Relaxed structures: Fe2CoGe

The amount of Mo in Fe2CoGe was varied, by putting it in place of one Ge atom in cells of 32 and 16 atoms. In each cell the atoms and the lattice relaxed.

Mo substituting for Ge in Fe2CoGe (F-43m), 12.5% Mo, spin-polarized, relaxed in r2SCAN:
{"group": "F-43m", "cell": {"a": 11.423}, "sites": [["Co", "16e", 0.1254, 0.1254, 0.3746], ["Co", "16e", 0.1261, 0.1261, 0.8739], ["Fe", "4c", 0.25, 0.25, 0.25], ["Fe", "4d", 0.25, 0.25, 0.75], ["Fe", "16e", 0.1243, 0.1243, 0.1243], ["Fe", "16e", 0.1248, 0.1248, 0.6248], ["Fe", "24f", 0, 0, 0.2515], ["Ge", "4b", 0, 0, 0.5], ["Ge", "24g", 0.0004, 0.25, 0.75], ["Mo", "4a", 0, 0, 0]]}

Mo substituting for Ge in Fe2CoGe (F-43m), 12.5% Mo, spin-polarized, relaxed in PBEsol:
{"group": "F-43m", "cell": {"a": 11.304}, "sites": [["Co", "16e", 0.1254, 0.1254, 0.3746], ["Co", "16e", 0.1265, 0.1265, 0.8735], ["Fe", "4c", 0.25, 0.25, 0.25], ["Fe", "4d", 0.25, 0.25, 0.75], ["Fe", "16e", 0.1245, 0.1245, 0.1245], ["Fe", "16e", 0.1251, 0.1251, 0.6251], ["Fe", "24f", 0, 0, 0.2507], ["Ge", "4b", 0, 0, 0.5], ["Ge", "24g", 0.0002, 0.25, 0.75], ["Mo", "4a", 0, 0, 0]]}

Mo substituting for Ge in Fe2CoGe (F-43m), 12.5% Mo, spin-polarized, relaxed in r2SCAN+rVV10:
{"group": "F-43m", "cell": {"a": 11.383}, "sites": [["Co", "16e", 0.1254, 0.1254, 0.3746], ["Co", "16e", 0.1261, 0.1261, 0.8739], ["Fe", "4c", 0.25, 0.25, 0.25], ["Fe", "4d", 0.25, 0.25, 0.75], ["Fe", "16e", 0.1243, 0.1243, 0.1243], ["Fe", "16e", 0.1248, 0.1248, 0.6248], ["Fe", "24f", 0, 0, 0.2515], ["Ge", "4b", 0, 0, 0.5], ["Ge", "24g", 0.0004, 0.25, 0.75], ["Mo", "4a", 0, 0, 0]]}

Mo substituting for Ge in Fe2CoGe (F-43m), 25% Mo, spin-polarized, relaxed in r2SCAN (doubtful):
{"group": "P-43m", "cell": {"a": 5.722}, "sites": [["Co", "4e", 0.2528, 0.2528, 0.7472], ["Fe", "1b", 0.5, 0.5, 0.5], ["Fe", "3d", 0, 0, 0.5], ["Fe", "4e", 0.2474, 0.2474, 0.2474], ["Ge", "3c", 0, 0.5, 0.5], ["Mo", "1a", 0, 0, 0]]}

Mo substituting for Ge in Fe2CoGe (F-43m), 25% Mo, spin-polarized, relaxed in PBEsol:
{"group": "P-43m", "cell": {"a": 5.665}, "sites": [["Co", "4e", 0.2545, 0.2545, 0.7455], ["Fe", "1b", 0.5, 0.5, 0.5], ["Fe", "3d", 0, 0, 0.5], ["Fe", "4e", 0.2496, 0.2496, 0.2496], ["Ge", "3c", 0, 0.5, 0.5], ["Mo", "1a", 0, 0, 0]]}

Mo substituting for Ge in Fe2CoGe (F-43m), 25% Mo, spin-polarized, relaxed in r2SCAN+rVV10:
{"group": "P-43m", "cell": {"a": 5.705}, "sites": [["Co", "4e", 0.2529, 0.2529, 0.7471], ["Fe", "1b", 0.5, 0.5, 0.5], ["Fe", "3d", 0, 0, 0.5], ["Fe", "4e", 0.2476, 0.2476, 0.2476], ["Ge", "3c", 0, 0.5, 0.5], ["Mo", "1a", 0, 0, 0]]}
